Relaxed crystal structures

GeO2 (C2/c), relaxed in r2SCAN:
{"group": "I2/a", "cell": {"a": 8.708, "b": 4.931, "c": 11.246, "beta": 90.72}, "sites": [["Ge", "4e", 0.25, 0.9537, 0], ["Ge", "8f", 0.0249, 0.2754, 0.1659], ["O", "8f", 0.9542, 0.1136, 0.2922], ["O", "8f", 0.2045, 0.1567, 0.1222], ["O", "8f", 0.9007, 0.2576, 0.0432]]}

GeO2 (P3121), relaxed in LDA:
{"group": "P3_121", "cell": {"a": 4.889, "c": 5.616}, "sites": [["Ge", "3a", 0.4459, 0, "1/3"], ["O", "6c", 0.0801, 0.6887, 0.4181]]}

GeO2 (Ia-3d), relaxed in r2SCAN:
{"group": "Ia-3d", "cell": {"a": 10.429}, "sites": [["Ge", "24c", 0.125, 0, 0.25], ["O", "48g", 0.125, 0.2358, 0.0142]]}

GeO2 (Ia-3), relaxed in r2SCAN:
{"group": "Ia-3", "cell": {"a": 9.836}, "sites": [["Ge", "24d", 0.0638, 0, 0.25], ["O", "48e", 0.0463, 0.1192, 0.6775]]}

GeO2 (R-3), relaxed in r2SCAN:
{"group": "R-3", "cell": {"a": 12.793, "c": 6.332}, "sites": [["Ge", "18f", 0.2132, 0.248, 0.067], ["O", "18f", 0.0656, 0.2135, 0.1216], ["O", "18f", 0.271, 0.2309, 0.3049]]}
